Relaxed surfaces of W6Cl7TeBr3 (R32)

Miller indices refer to the conventional cell with roughly a = 10.2 Å, c = 31.8 Å. A slab's termination, or an adsorbate's site, needn't be the most stable one. Unless it was free, the lattice is the bulk crystal's, which may come from another functional.

A (01-12) slab (12 Br, 28 Cl, 4 Te and 24 W atoms), relaxed in r2SCAN+rVV10 with the first 30 atoms held:
68
Lattice="10.1689 0 0 0 11.826 0 0 0 30.0292" pbc="T T F"
Cl 7.968 1.729 11.477
Cl 7.291 7.662 11.506
W 0.644 5.123 11.855
W 1.497 7.605 11.859
Cl 5.084 3.414 12.704
W 5.932 1.048 12.772
Cl 8.529 4.656 12.777
W 9.315 7.051 12.827
Cl 6.708 10.539 12.764
Br 1.437 2.776 12.854
Br 3.709 8.637 12.947
Te 0 9.656 12.892
Cl 3.841 0.319 13.942
Cl 1.254 6.266 13.947
Br 7.295 1.541 15.015
Br 7.835 7.454 15.015
Cl 3.841 2.763 16.087
Cl 1.254 8.642 16.082
Te 0 5.252 17.137
Br 3.709 6.271 17.082
Br 1.437 0.306 17.175
W 9.315 7.857 17.203
W 5.932 2.034 17.257
Cl 6.708 4.369 17.266
Cl 8.529 10.252 17.252
Cl 5.084 11.494 17.325
W 1.497 7.303 18.17
W 0.644 9.785 18.174
Cl 7.291 7.246 18.523
Cl 7.968 1.353 18.552
Br 2.903 0.239 7.368
Cl 6.332 1.18 8.407
Cl 8.964 7.074 8.407
Br 8.789 10.614 9.445
W 4.216 0.422 9.536
Br 6.533 4.693 9.547
Te 5.075 9.654 9.454
Cl 3.457 2.853 9.649
W 0.833 6.415 9.644
Cl 1.627 8.727 9.605
Cl 0.025 4.063 9.653
W 5.732 2.329 10.526
W 6.574 11.679 10.517
W 8.676 5.849 10.581
W 9.521 8.342 10.572
Cl 2.879 5.741 10.877
Cl 2.202 11.622 10.884
W 3.596 1.605 11.802
W 4.438 10.948 11.796
W 3.588 1.47 18.216
W 4.432 3.967 18.231
Cl 2.893 9.191 19.085
Cl 2.207 3.269 19.188
W 8.681 9.062 19.445
W 5.73 0.739 19.497
W 6.573 3.229 19.517
W 9.523 6.581 19.458
Cl 10.157 10.883 20.328
Cl 3.437 0.293 20.427
W 4.245 2.651 20.437
Cl 1.614 6.163 20.397
W 0.86 8.512 20.421
Br 6.509 10.243 20.483
Br 8.766 4.261 20.584
Te 5.045 5.24 20.611
Cl 6.286 1.902 21.634
Cl 8.922 7.819 21.593
Br 2.088 8.985 22.588

A (10-14) slab (12 Br, 28 Cl, 4 Te and 24 W atoms), relaxed in r2SCAN+rVV10:
68
Lattice="10.1689 0 0 0 15.5968 0 0 0 25.6925" pbc="T T F"
Te 0.01 7.145 7.224
Cl 1.597 3.815 7.604
Cl 8.561 11.828 7.577
Cl 0.028 14.917 7.685
W 9.532 4.705 8.215
Br 3.724 6.767 8.334
W 0.624 12.594 8.309
Br 6.598 14.828 8.375
Cl 7.281 5.506 8.909
Cl 1.255 10.291 8.892
Cl 8.894 2.414 8.974
Cl 2.87 13.401 8.985
W 1.505 5.824 9.134
W 8.666 13.678 9.292
W 9.302 6.703 9.806
Br 7.887 8.971 9.798
W 0.816 3.42 9.942
W 9.321 11.211 9.945
W 0.856 14.49 10.024
Br 2.213 1.168 10.063
W 8.634 4.296 10.619
W 1.513 12.037 10.683
Cl 1.226 7.662 10.796
Cl 2.82 4.542 10.909
Cl 7.32 12.357 10.871
Cl 8.959 15.472 11.033
Br 3.742 10.83 11.474
Br 6.491 3.033 11.61
W 0.598 5.417 11.582
W 9.547 13.122 11.711
Cl 8.484 6.265 12.155
Cl 10.105 3.099 12.269
Cl 1.649 13.963 12.287
Te 0.032 10.572 12.463
Te 5.116 13.992 13.229
Cl 5.021 5.868 13.423
Cl 6.734 10.601 13.406
Cl 3.399 2.702 13.537
W 4.462 11.441 13.981
W 5.682 3.55 14.11
Br 1.407 5.934 14.083
Br 8.826 13.733 14.218
Cl 3.875 9.091 14.66
Cl 7.904 4.425 14.784
Cl 2.236 12.206 14.822
Cl 6.31 1.305 14.896
W 6.598 12.527 15.009
W 3.549 4.671 15.073
Br 7.298 7.799 15.63
W 5.94 10.074 15.668
W 4.237 13.353 15.747
W 5.9 5.546 15.75
W 4.217 2.263 15.886
Br 2.802 15.592 15.895
W 3.581 10.886 16.401
W 6.589 3.143 16.558
Cl 3.81 6.553 16.719
Cl 7.954 11.163 16.707
Cl 2.197 3.46 16.784
Cl 6.339 14.273 16.8
Br 1.514 9.736 17.317
Br 8.809 2.2 17.359
W 5.709 11.97 17.384
W 4.448 4.262 17.478
Cl 5.112 9.646 18.008
Cl 6.682 5.152 18.088
Cl 3.476 12.735 18.116
Te 5.094 1.822 18.468

A (01-12) slab (12 Br, 28 Cl, 4 Te and 24 W atoms), relaxed in r2SCAN+rVV10 with the first 22 atoms held:
68
Lattice="10.1689 0 0 0 11.826 0 0 0 28.9618" pbc="T T F"
Cl 2.207 3.29 11.506
Cl 2.883 9.183 11.477
W 9.525 6.569 11.809
W 8.677 9.056 11.803
W 5.729 0.751 11.855
W 6.582 3.233 11.859
Cl 0 10.868 12.704
Cl 3.445 0.284 12.777
W 4.231 2.679 12.827
Cl 1.623 6.167 12.764
W 0.847 8.502 12.772
Br 8.794 4.265 12.947
Te 5.084 5.284 12.892
Br 6.521 10.23 12.854
Cl 6.339 1.894 13.947
Cl 8.926 7.773 13.942
Br 2.751 3.082 15.015
Br 2.211 8.995 15.015
Cl 6.339 4.27 16.082
Cl 8.926 10.217 16.087
Te 5.084 0.88 17.137
W 4.231 3.485 17.203
Br 8.018 7.637 7.384
Br 7.178 1.556 7.465
Cl 3.85 2.714 8.438
Cl 1.24 8.633 8.414
Br 3.68 6.244 9.438
Br 1.441 0.301 9.54
Te 10.143 5.273 9.475
W 9.298 7.873 9.539
W 5.952 2.024 9.607
Cl 6.706 4.369 9.638
Cl 8.535 10.298 9.658
Cl 5.079 11.486 9.707
W 1.49 7.307 10.516
W 0.643 9.786 10.525
W 3.598 1.473 10.579
W 4.442 3.955 10.565
Cl 7.29 7.246 10.896
Cl 7.978 1.359 10.959
Br 8.803 1.883 17.111
Br 6.535 7.752 17.148
Cl 3.456 5.884 17.245
W 0.86 9.489 17.227
Cl 0.022 7.124 17.283
Cl 1.618 11.824 17.287
W 6.589 2.927 18.153
W 5.741 5.417 18.151
W 8.686 8.912 18.188
W 9.52 11.406 18.227
Cl 2.21 2.876 18.542
Cl 2.893 8.811 18.532
Cl 7.981 4.809 19.126
Cl 7.295 10.703 19.181
W 3.606 4.696 19.439
W 4.446 2.203 19.456
W 0.661 8.181 19.462
W 1.495 10.669 19.504
Cl 6.718 1.81 20.424
W 5.937 4.132 20.37
Cl 5.122 6.492 20.36
Cl 8.536 7.721 20.406
W 9.338 10.078 20.424
Br 1.439 5.853 20.467
Te 10.136 0.842 20.623
Br 3.693 11.726 20.584
Cl 3.895 3.476 21.622
Cl 1.22 9.324 21.617

A (11-20) slab (12 Br, 28 Cl, 4 Te and 24 W atoms), relaxed in r2SCAN+rVV10 with the first 30 atoms held:
68
Lattice="11.826 0 0 3.082 15.2892 0 0 0 27.1812" pbc="T T F"
W 2.331 3.159 11.662
W 12.577 12.13 11.662
W 12.874 5.402 11.865
W 2.034 9.887 11.865
Cl 1.188 1.067 12.272
Cl 13.72 14.222 12.272
Br 4.678 2.16 12.454
W 11.675 3.156 12.515
W 3.233 12.133 12.515
Br 10.23 13.129 12.454
Cl 10.539 5.394 12.641
Cl 4.369 9.896 12.641
Cl 7.662 4.136 13.225
Br 1.541 7.645 13.228
Cl 7.246 11.153 13.225
Br 7.454 7.645 13.768
Cl 1.729 4.107 13.901
Cl 13.179 11.182 13.901
Cl 4.656 5.407 14.462
Cl 10.252 9.882 14.462
W 5.852 3.211 14.611
W 9.056 12.078 14.611
Br 10.643 2.068 14.727
Br 4.265 13.221 14.727
Cl 7.135 1.072 14.859
Cl 7.773 14.217 14.859
W 7.051 5.457 15.248
W 7.857 9.833 15.248
W 8.339 3.205 15.458
W 6.569 12.084 15.458
Br 2.793 5.365 7.495
Br 12.115 9.925 7.495
Cl 11.54 3.535 8.152
Cl 3.368 11.754 8.152
Br 0 0 8.71
Cl 2.821 2.259 9.396
Cl 12.087 13.03 9.396
W 1.607 4.444 9.513
W 13.301 10.845 9.513
Cl 12.098 6.58 9.798
Cl 2.81 8.71 9.798
W 12.223 2.197 10.158
W 2.685 13.093 10.158
W 10.978 4.434 10.388
W 3.93 10.855 10.388
Te 9.59 2.169 10.97
Cl 3.412 5.322 11.043
Cl 11.496 9.967 11.043
Te 5.318 13.12 10.97
Cl 4.018 2.339 16.106
Cl 10.89 12.95 16.106
Te 9.646 5.498 16.152
Te 5.262 9.791 16.152
W 5.145 4.476 16.724
W 9.763 10.813 16.724
W 6.397 2.239 16.945
W 8.511 13.051 16.945
Cl 6.231 6.574 17.352
Cl 8.677 8.715 17.352
W 7.589 4.48 17.628
W 7.319 10.81 17.628
Cl 8.751 2.256 17.733
Cl 6.157 13.034 17.733
Br 5.913 0 18.287
Cl 5.547 3.489 18.94
Cl 9.361 11.8 18.94
Br 8.538 5.244 19.826
Br 6.37 10.045 19.826

A (11-26) slab (18 Br, 42 Cl, 6 Te and 36 W atoms), relaxed in r2SCAN+rVV10 with the first 48 atoms held:
102
Lattice="15.5968 0 0 -6.63 16.3175 0 0 0 28.2555" pbc="T T F"
W 4.662 3.605 12.013
Te 10.612 10.649 12.036
Cl 9.091 3.941 12.197
W 3.558 5.945 12.158
Cl 3.063 10.75 12.303
Cl 10.564 7.097 12.433
Cl 4.599 13.946 12.596
Cl 12.199 2.382 12.695
W 11.42 4.771 12.694
W 5.409 11.577 12.665
Cl 6.22 9.214 12.878
Cl 5.904 5.567 12.977
W -2.453 10.343 13.044
Cl 7.686 12.398 13.11
Te -1.645 5.669 13.244
W -3.566 12.69 13.193
Cl 2.746 4.037 13.568
Br 5.925 1.925 13.661
Br 1.168 13.631 13.661
Cl -0.124 10.052 13.967
W -1.128 12.343 14.108
Br 3.042 7.573 14.211
W 3.464 12.371 14.182
Cl -2.262 14.574 14.248
W 4.304 9.924 14.327
Cl -3.232 8.556 14.63
W 5.903 13.238 14.636
Br 7.173 15.589 14.594
W 11.191 10.753 14.714
W 6.742 10.78 14.785
Cl 10.248 13.076 14.892
Cl 14 2.75 15.307
Br 10.76 4.969 15.275
Br 8.967 9.383 15.275
Te 10.612 1.143 15.649
W -1.968 10.417 15.626
Cl 2.461 10.753 15.809
W -3.072 12.757 15.77
Cl 3.063 1.245 15.915
Cl 3.934 13.909 16.045
Cl 4.599 4.44 16.208
W 5.409 2.071 16.277
Cl 5.569 9.194 16.307
W 4.79 11.583 16.306
Cl -0.41 16.026 16.49
Cl -0.726 12.379 16.59
W 13.144 0.838 16.656
W 12.031 3.185 16.806
Br 4.903 1.845 7.652
Br 2.066 7.668 8.047
Cl 5.036 5.462 8.063
Te 1.708 3.836 8.394
Cl 9.72 3.949 8.671
Cl 11.212 7.089 8.925
W 12.028 4.753 9.085
Cl 12.814 2.418 9.196
W 4.211 3.515 9.423
Cl -1.289 5.567 9.471
W 3.074 5.892 9.565
Br 7.819 6.821 10.069
Cl 6.545 3.265 10.417
W 5.504 5.53 10.494
Br 9.826 0.806 10.603
W 10.091 5.554 10.569
W 10.924 3.092 10.72
Cl 4.405 7.778 10.688
Cl 3.407 1.721 10.999
W 12.532 6.42 11.014
Br -1.814 8.76 10.987
W 2.238 3.936 11.079
W 13.373 3.958 11.165
Cl 1.278 6.254 11.28
Br -0.02 2.565 11.619
Cl -1.616 12.263 11.672
Br -4.62 14.464 11.691
Cl 7.659 2.945 16.78
Te 7.283 12.452 16.907
Br 1.178 4.113 17.212
Cl -3.871 10.879 17.21
Br -0.826 8.82 17.289
Cl -0.116 0.56 17.54
W -1.119 2.844 17.7
W 3.424 2.865 17.76
Br -3.581 14.434 17.843
W 4.283 0.41 17.932
Cl 13.369 5.083 17.902
W 5.831 3.717 18.249
Cl 5.726 15.386 18.245
W 11.199 1.26 18.341
W 6.714 1.3 18.429
Cl 10.258 3.594 18.551
Br 2.302 16.267 18.933
W 13.655 0.916 19.238
W 12.553 3.244 19.348
Cl 2.436 1.26 19.417
Cl 3.9 4.433 19.657
W 4.734 2.093 19.87
Cl -1.113 16.061 19.998
Cl -0.73 2.945 20.187
Te 7.198 3.061 20.534
Cl 11.763 1.431 20.836
Br 8.181 15.691 20.879

A (01-12) slab (24 Br, 56 Cl, 8 Te and 48 W atoms), relaxed in r2SCAN+rVV10:
136
Lattice="11.826 0 0 0 20.3377 0 0 0 30.0292" pbc="T T F"
Br 7.726 2.219 7.397
Br 1.554 2.956 7.504
Cl 2.689 6.305 8.446
Cl 8.653 8.953 8.364
Cl 2.661 16.453 8.408
Cl 8.647 19.112 8.393
Te 5.294 0.046 9.443
Br 6.276 6.494 9.428
Te 5.313 10.197 9.363
Br 6.194 16.64 9.405
W 7.899 0.891 9.547
Br 0.276 8.735 9.525
W 7.9 10.994 9.553
Cl 10.254 11.808 9.577
Cl 4.321 13.623 9.594
Br 0.339 18.882 9.552
Cl 10.336 1.626 9.686
Cl 4.379 3.474 9.673
W 2.021 4.201 9.651
Cl 11.468 5.063 9.75
W 2.009 14.427 9.658
Cl 11.484 15.233 9.686
W 7.31 8.664 10.471
W 9.8 9.503 10.512
W 7.309 18.864 10.494
W 9.791 19.691 10.526
W 3.944 5.736 10.579
W 1.456 6.555 10.601
W 3.947 15.907 10.562
W 1.457 16.756 10.594
Cl 7.277 13.042 10.796
Cl 7.281 2.888 10.914
Cl 1.334 12.377 10.891
Cl 1.375 2.188 11.019
Cl 9.169 17.427 11.441
Cl 9.175 7.286 11.465
Cl 3.266 7.993 11.48
Cl 3.285 18.127 11.498
W 6.575 10.812 11.748
W 6.585 0.651 11.796
W 9.076 1.478 11.825
W 9.067 11.647 11.788
W 3.245 3.605 11.899
W 0.755 4.435 11.907
W 3.224 13.761 11.862
W 0.739 14.616 11.88
Cl 6.161 8.551 12.691
W 8.492 9.305 12.747
Cl 10.855 10.144 12.7
Cl 6.157 18.707 12.731
Cl 10.873 20.296 12.717
W 2.679 5.962 12.839
Cl 0.27 6.735 12.808
W 2.678 16.12 12.833
Cl 0.281 16.892 12.797
W 8.498 19.471 12.756
Br 10.244 3.624 12.919
Te 5.298 5.133 12.895
Br 4.269 11.536 12.88
Br 10.23 13.793 12.87
Te 5.279 15.261 12.863
Br 4.295 1.39 12.959
Cl 7.761 11.395 13.908
Cl 7.772 1.207 13.952
Cl 1.915 3.864 13.989
Cl 1.902 14.009 13.959
Br 3.082 7.479 15.015
Br 8.995 7.979 15.015
Br 3.082 17.588 15.015
Br 8.995 18.098 15.015
Cl 4.249 3.864 16.04
Cl 10.218 1.207 16.077
Cl 10.229 11.395 16.121
Cl 4.262 14.009 16.07
Br 1.869 1.39 17.071
Br 7.746 3.624 17.11
Te 0.866 5.133 17.135
Br 1.895 11.536 17.15
W 3.485 5.962 17.191
Cl 5.894 6.735 17.221
Br 7.76 13.793 17.159
Te 0.885 15.261 17.166
W 3.486 16.12 17.196
Cl 5.883 16.892 17.233
Cl 0.003 8.551 17.339
W 9.498 9.305 17.282
Cl 7.135 10.144 17.329
Cl 0.007 18.707 17.298
W 9.492 19.471 17.273
Cl 7.117 20.296 17.312
W 2.919 3.605 18.13
W 5.409 4.435 18.122
W 5.425 14.616 18.149
W 11.404 0.651 18.234
W 8.914 1.478 18.204
W 8.923 11.647 18.241
W 2.939 13.761 18.168
W 11.415 10.812 18.281
Cl 2.898 7.993 18.55
Cl 2.879 18.127 18.532
Cl 8.815 7.286 18.565
Cl 8.821 17.427 18.588
Cl 4.789 2.188 19.011
Cl 10.709 2.888 19.115
Cl 4.829 12.377 19.138
Cl 10.713 13.042 19.234
W 2.22 5.736 19.45
W 4.708 6.555 19.429
W 4.707 16.756 19.435
W 8.19 9.503 19.517
W 2.217 15.907 19.468
W 10.681 18.864 19.535
W 8.199 19.691 19.503
W 10.68 8.664 19.558
Cl 7.654 1.626 20.343
Cl 6.522 5.063 20.28
Cl 6.505 15.233 20.344
Cl 1.785 3.474 20.357
W 4.143 4.201 20.378
Cl 1.843 13.623 20.435
W 4.155 14.427 20.371
W 10.091 0.891 20.482
Br 5.888 8.735 20.504
W 10.09 10.994 20.476
Cl 7.736 11.808 20.452
Br 5.825 18.882 20.477
Te 0.87 0.046 20.586
Br 11.714 6.494 20.601
Br 11.796 16.64 20.625
Te 0.851 10.197 20.667
Cl 3.475 6.305 21.583
Cl 3.503 16.453 21.621
Cl 9.343 19.112 21.636
Cl 9.337 8.953 21.665
Br 4.61 2.956 22.525
Br 10.264 2.219 22.632
